Relaxed structures: P6/mmm TaB2(10-12) on Fm-3m Pd(100)

2 cells of TaB2(10-12) on 5 of Pd(100), with [10-1-1] along [01-3]; the film is strained by +0.0% and −1.9% in the plane and +0.4% along its normal. The learned potential PET-MAD placed the film on the substrate, for up to three pairs of terminations. DFT then relaxed up to 6 Å on each side of the interface, with the rest of the substrate held and the rest of the film rigid, and the same atoms of each slab alone.

The interface (32 B, 30 Pd and 16 Ta atoms), relaxed in r2SCAN+rVV10:
78
Lattice="2.7557 5.5115 0 -5.5115 2.7557 0 0 0 35.84" pbc="T T F"
Pd -1.376 1.379 6.934
Pd -4.132 4.134 6.934
Pd -1.376 4.134 6.934
Pd 1.38 4.134 6.934
Pd -1.376 6.89 6.934
Pd -5.511 2.756 8.854
Pd -2.755 2.756 8.854
Pd 0.001 2.756 8.854
Pd -2.755 5.512 8.854
Pd 0.001 5.512 8.854
Pd -1.377 1.379 10.786
Pd -4.132 4.135 10.786
Pd -1.377 4.135 10.786
Pd 1.379 4.135 10.786
Pd -1.377 6.891 10.786
Pd -2.748 2.751 12.717
Pd 0.009 2.762 12.719
Pd -2.736 5.514 12.708
Pd 2.746 5.515 12.708
Pd 0.004 5.51 12.754
Pd -4.119 4.158 14.649
Pd -1.317 1.411 14.693
Pd -1.407 4.084 14.685
Pd 1.395 4.09 14.678
Pd -1.387 6.929 14.655
Pd -0.023 5.492 16.422
Pd -5.368 2.827 16.616
Pd -2.873 5.473 16.698
Pd -2.668 2.766 16.779
Pd -0.004 2.819 17.187
Ta 1.356 4.841 18.481
Ta -1.349 6.295 18.48
B -0.347 1.427 18.776
B -3.085 2.819 18.849
B -4.794 2.863 19.208
B -2.022 1.473 19.258
Ta -1.025 3.518 19.841
Ta -3.768 4.899 19.796
B -2.717 7.004 20.245
B 0.036 5.619 20.256
B 1.075 4.251 20.714
B -1.684 5.631 20.697
Ta -0.635 0.814 21.209
Ta -3.394 2.2 21.224
B 0.399 2.897 21.641
B -2.361 4.283 21.649
B -1.309 2.926 22.121
B -4.065 4.302 22.116
Ta -0.268 5.008 22.583
Ta -3.023 6.385 22.582
B -1.977 1.588 23.066
B -4.733 2.967 23.069
B 1.826 5.748 23.531
B -0.931 7.126 23.535
Ta 0.111 2.323 24.014
Ta -2.644 3.701 24.014
B 1.161 4.42 24.467
B -1.595 5.798 24.467
B -0.55 4.442 24.928
B -3.306 5.82 24.928
Ta 0.489 6.52 25.429
Ta -2.266 7.898 25.429
B -1.222 3.099 25.867
B -3.978 4.477 25.867
B -0.189 1.721 26.332
B -2.944 3.099 26.332
Ta 0.875 3.845 26.763
Ta -1.881 5.223 26.763
B 1.903 5.901 27.431
B -0.853 7.279 27.431
B 0.201 5.941 27.898
B -2.555 7.319 27.898
Ta -1.484 2.574 28.124
Ta -4.239 3.952 28.124
B -0.483 4.574 28.716
B -3.239 5.951 28.716
B 0.548 3.189 28.965
B -2.208 4.567 28.965

The strained slab of P6/mmm TaB2(10-12) alone (32 B and 16 Ta atoms), relaxed in r2SCAN+rVV10:
48
Lattice="2.7557 5.5115 0 -5.5115 2.7557 0 0 0 24" pbc="T T F"
Ta 1.459 4.99 6.812
Ta -1.297 6.368 6.812
B -1.907 1.703 6.886
B -4.663 3.081 6.887
B -0.268 1.537 7.085
B -3.023 2.915 7.085
Ta -0.977 3.563 8.058
Ta -3.733 4.941 8.059
B 0.07 5.656 8.523
B -2.686 7.034 8.523
B 1.107 4.287 8.965
B -1.648 5.665 8.965
Ta -0.608 0.856 9.449
Ta -3.364 2.234 9.449
B 0.433 2.938 9.891
B -2.323 4.316 9.891
B -1.279 2.958 10.345
B -4.035 4.336 10.345
Ta -0.233 5.05 10.834
Ta -2.989 6.428 10.833
B -1.947 1.623 11.291
B -4.702 3.001 11.291
B 1.86 5.791 11.783
B -0.896 7.169 11.783
Ta 0.143 2.358 12.254
Ta -2.613 3.736 12.254
B 1.192 4.456 12.708
B -1.564 5.834 12.708
B -0.519 4.478 13.168
B -3.275 5.856 13.168
Ta 0.521 6.555 13.669
Ta -2.235 7.933 13.669
B -1.191 3.135 14.107
B -3.947 4.513 14.107
B -0.157 1.757 14.573
B -2.913 3.134 14.573
Ta 0.906 3.881 15.003
Ta -1.85 5.259 15.003
B -0.822 0.426 15.671
B -3.577 1.803 15.671
B 0.233 5.977 16.139
B -2.523 7.355 16.139
Ta -1.452 2.609 16.365
Ta -4.208 3.987 16.365
B -0.452 4.609 16.957
B -3.208 5.987 16.957
B 0.579 3.224 17.205
B -2.176 4.602 17.205

The interface (32 B, 30 Pd and 16 Ta atoms), relaxed in r2SCAN+rVV10:
78
Lattice="2.7557 5.5115 0 -5.5115 2.7557 0 0 0 35.84" pbc="T T F"
Pd -1.376 1.379 7.094
Pd -4.132 4.134 7.094
Pd -1.376 4.134 7.094
Pd 1.38 4.134 7.094
Pd -1.376 6.89 7.094
Pd -5.511 2.756 9.013
Pd -2.755 2.756 9.013
Pd 0.001 2.756 9.013
Pd -2.755 5.512 9.013
Pd 0.001 5.512 9.013
Pd -1.377 1.379 10.945
Pd -4.132 4.135 10.945
Pd -1.377 4.135 10.945
Pd 1.379 4.135 10.945
Pd -1.377 6.891 10.945
Pd -0.002 0.013 12.892
Pd -2.762 2.769 12.883
Pd -0.008 2.77 12.868
Pd -2.756 5.519 12.865
Pd 0.009 5.515 12.887
Pd -1.366 1.424 14.82
Pd 1.343 4.117 14.845
Pd -4.104 4.209 14.836
Pd -1.392 6.871 14.785
Pd -1.404 4.144 14.869
Pd -5.436 2.773 16.645
Pd -0.032 5.526 16.737
Pd -2.75 2.853 16.832
Pd -0.053 2.734 16.961
Pd -2.844 5.554 17.108
B -1.024 7.019 18.139
B 1.707 5.743 18.317
B -2.718 7.132 18.625
B 0.051 5.746 18.774
Ta -4.398 3.726 19.116
Ta -1.63 2.333 19.186
B -3.36 5.773 19.48
B -0.602 4.404 19.603
B 0.461 3.069 19.993
B -2.299 4.455 19.994
Ta -1.266 6.538 20.539
Ta 1.505 5.136 20.55
B -0.202 1.738 20.981
B -2.971 3.121 20.968
B -4.68 3.135 21.434
B -1.923 1.748 21.452
Ta -0.887 3.831 21.972
Ta -3.636 5.209 21.978
B 0.161 5.928 22.413
B -2.593 7.302 22.412
B 1.202 4.563 22.886
B -1.552 5.942 22.881
Ta -0.507 1.136 23.334
Ta -3.267 2.516 23.338
B 0.533 3.222 23.827
B -2.223 4.6 23.827
B -1.172 3.255 24.294
B -3.928 4.633 24.294
Ta -0.128 5.344 24.779
Ta -2.884 6.722 24.779
B -1.836 1.927 25.227
B -4.592 3.305 25.227
B -0.795 0.565 25.687
B -3.551 1.943 25.687
Ta 0.25 2.652 26.153
Ta -2.506 4.03 26.153
B 1.289 4.735 26.637
B -1.466 6.113 26.637
B -0.433 4.735 27.096
B -3.189 6.112 27.096
Ta -2.125 1.351 27.517
Ta -4.881 2.729 27.517
B -1.126 3.348 28.295
B -3.881 4.725 28.295
B -0.055 2.042 28.464
B -2.811 3.42 28.464
Ta 0.986 4.13 28.815
Ta -1.769 5.508 28.815

The strained slab of P6/mmm TaB2(10-12) alone (32 B and 16 Ta atoms), relaxed in r2SCAN+rVV10:
48
Lattice="2.7557 5.5115 0 -5.5115 2.7557 0 0 0 24" pbc="T T F"
B 1.817 5.849 6.736
B -0.938 7.227 6.736
B 0.095 5.85 6.994
B -2.661 7.228 6.994
Ta -1.653 2.353 7.607
Ta -4.409 3.731 7.607
B -0.584 4.49 7.844
B -3.34 5.868 7.844
B 0.471 3.156 8.321
B -2.285 4.534 8.321
Ta 1.496 5.206 8.977
Ta -1.26 6.584 8.976
B -0.198 1.819 9.374
B -2.954 3.197 9.374
B -1.922 1.816 9.843
B -4.678 3.193 9.843
Ta -0.882 3.897 10.351
Ta -3.637 5.274 10.351
B 0.166 5.991 10.812
B -2.59 7.369 10.812
B 1.206 4.626 11.284
B -1.55 6.004 11.284
Ta -0.506 1.203 11.727
Ta -3.262 2.581 11.727
B 0.536 3.289 12.22
B -2.219 4.667 12.22
B -1.169 3.322 12.687
B -3.924 4.7 12.687
Ta -0.124 5.411 13.172
Ta -2.88 6.789 13.172
B -1.832 1.994 13.619
B -4.588 3.372 13.619
B -0.791 0.632 14.08
B -3.547 2.01 14.08
Ta 0.254 2.719 14.546
Ta -2.502 4.097 14.546
B 1.293 4.802 15.029
B -1.463 6.18 15.029
B -0.429 4.801 15.489
B -3.185 6.179 15.489
Ta -2.121 1.418 15.909
Ta -4.877 2.796 15.909
B -1.122 3.415 16.687
B -3.878 4.792 16.687
B -0.052 2.108 16.857
B -2.808 3.486 16.857
Ta 0.99 4.197 17.207
Ta -1.766 5.575 17.207
